Relaxed point defects in W (Im-3m)

Each is one defect in a periodic cell, named by the atoms that it adds and removes. Nearby atoms may have rearranged, and its site needn't be the most stable one. Unless it was free, the lattice is the bulk crystal's, which may come from another functional.

Au in place of one W atom (AuW53), relaxed in r2SCAN:
54
Lattice="0 0 -9.5066 0 9.5066 0 9.5066 0 0" pbc="T T T"
W 1.613 1.613 -7.893
W 4.753 1.586 -7.92
W 7.893 1.613 -7.893
W 1.586 4.753 -7.92
W 4.753 4.753 -7.922
W 7.92 4.753 -7.92
W 1.613 7.893 -7.893
W 4.753 7.92 -7.92
W 7.893 7.893 -7.893
W 0 0 -6.36
W 3.169 0 -6.337
W 6.337 0 -6.337
W 0 3.169 -6.337
W 3.174 3.174 -6.333
W 6.333 3.174 -6.333
W 0 6.337 -6.337
W 3.174 6.333 -6.333
W 6.333 6.333 -6.333
W 1.586 1.586 -4.753
W 4.753 1.584 -4.753
W 7.92 1.586 -4.753
W 1.584 4.753 -4.753
W 4.753 4.753 -4.753
W 7.922 4.753 -4.753
W 1.586 7.92 -4.753
W 4.753 7.922 -4.753
W 7.92 7.92 -4.753
W 3.169 0 -3.169
W 6.337 0 -3.169
W 0 3.169 -3.169
W 3.174 3.174 -3.174
W 6.333 3.174 -3.174
W 0 6.337 -3.169
W 3.174 6.333 -3.174
W 6.333 6.333 -3.174
W 0 0 -3.146
W 1.613 1.613 -1.613
W 4.753 1.586 -1.586
W 7.893 1.613 -1.613
W 1.586 4.753 -1.586
W 4.753 4.753 -1.584
W 7.92 4.753 -1.586
W 1.613 7.893 -1.613
W 4.753 7.92 -1.586
W 7.893 7.893 -1.613
Au 0 0 0
W 3.146 0 0
W 6.36 0 0
W 0 3.146 0
W 3.169 3.169 0
W 6.337 3.169 0
W 3.169 6.337 0
W 6.337 6.337 0
W 0 6.36 0

One W vacancy (W53), relaxed in r2SCAN:
53
Lattice="0 0 -9.5066 0 9.5066 0 9.5066 0 0" pbc="T T T"
W 1.572 1.572 -7.935
W 4.753 1.585 -7.922
W 7.935 1.572 -7.935
W 1.585 4.753 -7.922
W 4.753 4.753 -7.926
W 7.922 4.753 -7.922
W 1.572 7.935 -7.935
W 4.753 7.922 -7.922
W 7.935 7.935 -7.935
W 0 0 -6.363
W 3.164 0 -6.343
W 6.343 0 -6.343
W 0 3.164 -6.343
W 3.165 3.165 -6.341
W 6.341 3.165 -6.341
W 0 6.343 -6.343
W 3.165 6.341 -6.341
W 6.341 6.341 -6.341
W 1.585 1.585 -4.753
W 4.753 1.58 -4.753
W 7.922 1.585 -4.753
W 1.58 4.753 -4.753
W 4.753 4.753 -4.753
W 7.926 4.753 -4.753
W 1.585 7.922 -4.753
W 4.753 7.926 -4.753
W 7.922 7.922 -4.753
W 3.164 0 -3.164
W 6.343 0 -3.164
W 0 3.164 -3.164
W 3.165 3.165 -3.165
W 6.341 3.165 -3.165
W 0 6.343 -3.164
W 3.165 6.341 -3.165
W 6.341 6.341 -3.165
W 0 0 -3.144
W 1.572 1.572 -1.572
W 4.753 1.585 -1.585
W 7.935 1.572 -1.572
W 1.585 4.753 -1.585
W 4.753 4.753 -1.58
W 7.922 4.753 -1.585
W 1.572 7.935 -1.572
W 4.753 7.922 -1.585
W 7.935 7.935 -1.572
W 3.144 0 0
W 6.363 0 0
W 0 3.144 0
W 3.164 3.164 0
W 6.343 3.164 0
W 3.164 6.343 0
W 6.343 6.343 0
W 0 6.363 0
